Relaxed point defects in TiV2CoTc2 (P-3m1)

Each is one defect in a periodic cell, named by the atoms that it adds and removes. Nearby atoms may have rearranged, and its site needn't be the most stable one. Unless it was free, the lattice is the bulk crystal's, which may come from another functional.

One Ti vacancy (Co12Tc24Ti11V24, net moment 14.7 μB), relaxed in r2SCAN:
71
Lattice="8.4901 0 -5.1752 -4.2451 7.3527 -5.1752 4.2451 7.3527 5.1752" pbc="T T T"
Co 4.245 7.353 -7.749
V 4.245 4.901 -6.93
V 2.122 8.578 -6.93
V 6.368 8.579 -6.93
Tc 2.116 6.128 -6.104
Tc 6.37 6.121 -6.104
Tc 4.249 9.809 -6.104
Ti 2.123 3.676 -5.175
Ti 6.377 3.657 -5.174
Ti -0.021 7.354 -5.174
Ti 4.245 7.353 -5.197
Ti 6.38 11.046 -5.174
Tc 6.399 1.207 -4.258
Tc 4.249 4.898 -4.254
Tc -2.154 8.56 -4.258
Tc 2.118 8.576 -4.254
Tc 6.369 8.583 -4.254
Tc 8.49 12.291 -4.258
Tc -0.007 4.904 -4.244
Tc 8.491 4.894 -4.244
Tc 4.251 12.259 -4.244
V 8.491 2.411 -3.466
V -2.157 6.146 -3.466
V 6.402 13.5 -3.466
V 4.256 2.438 -3.446
V 2.121 6.126 -3.445
V 6.369 6.127 -3.445
V -0.016 9.8 -3.446
V 4.245 9.805 -3.445
V 8.495 9.819 -3.446
Co 4.245 0 -2.588
Co -2.123 3.676 -2.588
Co 2.126 3.671 -2.589
Co 6.374 3.677 -2.586
Co -0.002 7.347 -2.586
Co 4.245 7.353 -2.588
Co 8.492 7.358 -2.589
Co 2.116 11.028 -2.589
Co 6.364 11.034 -2.586
V 2.088 1.205 -1.709
V -0.005 4.886 -1.729
V 4.245 4.9 -1.73
V 8.506 4.905 -1.729
V 2.121 8.579 -1.73
V 6.369 8.579 -1.73
V 10.648 8.559 -1.709
V -0.001 12.294 -1.709
V 4.234 12.267 -1.729
Tc 0 2.414 -0.917
Tc 4.239 2.446 -0.931
Tc 2.122 6.122 -0.922
Tc 6.373 6.129 -0.922
Tc 10.644 6.145 -0.917
Tc -0.001 9.811 -0.931
Tc 4.241 9.807 -0.922
Tc 8.497 9.801 -0.931
Tc 2.091 13.498 -0.917
Ti 2.111 3.659 -0.001
Ti 6.368 3.676 0
Ti 0 7.353 0
Ti 4.245 7.353 0.022
Ti 8.511 7.351 -0.001
Ti 2.113 11.048 -0.001
Tc 4.241 4.897 0.929
Tc 2.12 8.584 0.929
Tc 6.374 8.577 0.929
V 2.122 6.127 1.755
V 6.369 6.127 1.755
V 4.245 9.805 1.755
Co 2.123 3.676 2.588
Co 4.245 7.353 2.573

One V vacancy (Co12Tc24Ti12V23, net moment 17.7 μB), relaxed in r2SCAN:
71
Lattice="8.4901 0 -5.1752 -4.2451 7.3527 -5.1752 4.2451 7.3527 5.1752" pbc="T T T"
Co 4.248 7.332 -7.77
V 4.25 4.896 -6.912
V 2.106 8.568 -6.895
V 6.385 8.569 -6.895
Tc 2.125 6.124 -6.107
Tc 6.38 6.117 -6.107
Tc 4.245 9.804 -6.131
Ti 6.452 3.626 -5.238
Ti 0.006 7.344 -5.186
Ti 4.249 7.347 -5.183
Ti 6.371 11.036 -5.183
Tc 6.37 1.227 -4.252
Tc 4.262 4.89 -4.266
Tc 8.49 4.899 -4.252
Tc -2.125 8.579 -4.252
Tc 2.129 8.581 -4.263
Tc 6.362 8.582 -4.263
Tc 4.245 12.247 -4.263
Tc 8.492 12.275 -4.266
Tc 0.001 4.897 -4.25
V 4.251 2.453 -3.464
Tc 8.49 2.451 -3.491
V -2.127 6.132 -3.464
V 2.125 6.127 -3.454
V 6.363 6.119 -3.463
V -0.005 9.812 -3.463
V 8.489 9.806 -3.454
V 6.377 13.48 -3.463
V 4.245 9.804 -3.432
Co 2.125 3.675 -2.601
Co 6.349 3.684 -2.595
Co 0.003 7.346 -2.597
Co 4.245 7.349 -2.592
Co 8.494 7.358 -2.597
Co 2.12 11.031 -2.592
Co 6.371 11.03 -2.592
V 2.112 1.23 -1.744
V 0.001 4.89 -1.744
V 4.237 4.9 -1.737
V 8.489 4.921 -1.72
V 2.126 8.58 -1.729
V 6.364 8.58 -1.729
V 10.622 8.585 -1.744
V 0.002 12.262 -1.737
V 4.245 12.25 -1.729
Tc 4.23 2.445 -0.932
Tc 2.113 6.116 -0.929
Tc 6.364 6.126 -0.932
Tc 10.616 6.143 -0.932
Tc 0.001 9.807 -0.932
Tc 4.245 9.804 -0.916
Tc 8.504 9.801 -0.929
Tc 2.118 13.493 -0.929
Ti 0.001 0.098 -0.063
Ti 2.037 3.629 -0.063
Ti 6.36 3.676 -0.008
Ti 0.004 7.362 -0.011
Ti 4.24 7.357 -0.001
Ti 8.479 7.352 -0.011
Ti 2.129 11.031 -0.001
Ti 6.366 11.022 -0.001
Tc 4.226 4.893 0.909
Tc 2.126 8.581 0.925
Tc 6.363 8.58 0.925
V 2.121 6.121 1.712
V 6.366 6.125 1.721
V 4.245 9.804 1.843
Co 2.139 3.689 2.58
Co 4.243 7.351 2.574
Co 8.483 7.353 2.578
Co 2.122 11.032 2.574

One Tc vacancy (Co12Tc23Ti12V24, net moment 16.5 μB), relaxed in r2SCAN:
71
Lattice="8.4901 0 -5.1752 -4.2451 7.3527 -5.1752 4.2451 7.3527 5.1752" pbc="T T T"
Co 6.365 3.678 -7.761
Co 0.007 7.362 -7.755
Co 4.243 7.351 -7.771
V 4.248 4.912 -6.903
V 2.138 8.585 -6.914
V 6.354 8.588 -6.914
Tc 2.132 6.143 -6.102
Tc 6.358 6.14 -6.101
Ti 8.485 0.004 -5.169
Ti 2.13 3.685 -5.177
Ti 6.374 3.679 -5.169
Ti 0 7.356 -5.176
Ti 8.488 7.351 -5.176
Ti 4.247 7.477 -5.224
Ti 2.229 10.965 -5.224
Ti 6.259 10.968 -5.224
Tc 0.001 4.904 -4.251
Tc 4.247 4.926 -4.257
Tc 8.468 12.244 -4.257
Tc 6.371 1.226 -4.242
Tc 8.489 4.899 -4.242
Tc -2.124 8.581 -4.242
Tc 2.12 8.576 -4.242
Tc 6.371 8.577 -4.242
Tc 4.245 12.258 -4.242
V 2.14 6.132 -3.451
V 6.356 6.136 -3.452
V 0.013 9.81 -3.452
V 8.478 9.816 -3.451
V 6.366 13.465 -3.452
V 4.245 2.451 -3.447
V -2.122 6.127 -3.447
V 4.245 9.804 -3.43
V 8.49 2.451 -3.327
Co 2.125 3.677 -2.586
Co 6.367 3.679 -2.596
Co 8.495 7.341 -2.58
Co -0.012 7.354 -2.58
Co 4.247 7.356 -2.596
Co 2.124 11.026 -2.596
Co 6.364 11.029 -2.596
V 2.12 1.226 -1.723
V 0.001 4.899 -1.723
V 4.252 4.894 -1.728
V 8.489 4.885 -1.739
V 2.116 8.575 -1.716
V 6.373 8.574 -1.716
V 10.615 8.58 -1.723
V -0.01 12.252 -1.728
V 4.246 12.261 -1.716
Tc 0 2.451 -0.912
Tc 4.261 2.452 -0.926
Tc 2.125 6.123 -0.924
Tc 6.376 6.111 -0.927
Tc 10.606 6.113 -0.926
Tc -0.018 9.804 -0.927
Tc 4.245 9.804 -0.931
Tc 8.492 9.808 -0.924
Tc 2.118 13.479 -0.924
Ti 2.122 3.67 0.006
Ti 4.249 7.342 -0.002
Ti 8.493 7.351 0
Ti 2.111 11.031 -0.002
Tc 4.265 4.888 0.918
Tc 2.12 8.578 0.924
Tc 6.368 8.576 0.924
V 2.123 6.127 1.728
V 6.363 6.11 1.724
V 4.245 9.804 1.735
Co 2.125 3.675 2.579
Co 4.245 7.35 2.589

One Co vacancy (Co11Tc24Ti12V24, net moment 15.4 μB), relaxed in r2SCAN:
71
Lattice="8.4901 0 -5.1752 -4.2451 7.3527 -5.1752 4.2451 7.3527 5.1752" pbc="T T T"
Ti 4.245 7.353 -10.276
Co 6.366 3.677 -7.763
V 4.245 4.924 -6.92
V 2.142 8.567 -6.92
V 6.348 8.567 -6.92
Tc 2.111 6.121 -6.101
Tc 6.378 6.12 -6.101
Tc 4.246 9.816 -6.101
Ti 2.122 3.674 -5.174
Ti 6.368 3.676 -5.175
Ti 0 7.353 -5.175
Ti 4.245 7.353 -5.25
Ti 6.368 11.029 -5.175
Tc 4.245 4.908 -4.258
Tc 2.128 8.576 -4.258
Tc 6.363 8.575 -4.258
Tc 6.357 1.232 -4.25
Tc -0.007 4.904 -4.243
Tc 8.491 4.895 -4.243
Tc -2.111 8.584 -4.25
Tc 8.49 12.242 -4.25
Tc 4.251 12.259 -4.243
V 8.49 2.429 -3.43
V 4.238 2.455 -3.444
V -2.142 6.139 -3.43
V 2.128 6.132 -3.447
V 6.361 6.129 -3.447
V 0.007 9.808 -3.444
V 4.246 9.797 -3.447
V 8.49 9.795 -3.444
V 6.387 13.491 -3.43
Co 4.247 0.001 -2.587
Co 2.123 3.676 -2.588
Co 6.369 3.675 -2.588
Co -0.002 7.352 -2.588
Co 4.245 7.353 -2.605
Co 8.49 7.353 -2.588
Co -2.123 11.027 -2.587
Co 2.123 11.029 -2.588
Co 6.368 11.031 -2.588
V 2.117 1.221 -1.728
V 0.007 4.897 -1.731
V 4.246 4.902 -1.737
V 8.49 4.91 -1.731
V 2.123 8.577 -1.737
V 6.367 8.578 -1.737
V 10.619 8.576 -1.728
V -0.001 12.261 -1.728
V 4.238 12.25 -1.731
Tc 0.001 2.445 -0.917
Tc 4.252 2.448 -0.932
Tc 2.124 6.127 -0.926
Tc 6.367 6.128 -0.926
Tc 10.618 6.131 -0.917
Tc -0.006 9.799 -0.932
Tc 4.244 9.803 -0.926
Tc 8.489 9.811 -0.932
Tc 2.117 13.482 -0.917
Ti 2.123 3.679 -0.001
Ti 6.365 3.678 0.001
Ti 0.002 7.354 0.001
Ti 4.245 7.353 0
Ti 8.488 7.352 -0.001
Ti 2.125 11.028 -0.001
Tc 4.246 4.903 0.926
Tc 2.123 8.577 0.926
Tc 6.366 8.578 0.926
V 2.123 6.127 1.737
V 6.367 6.128 1.737
V 4.244 9.803 1.737
Co 4.245 7.353 2.605
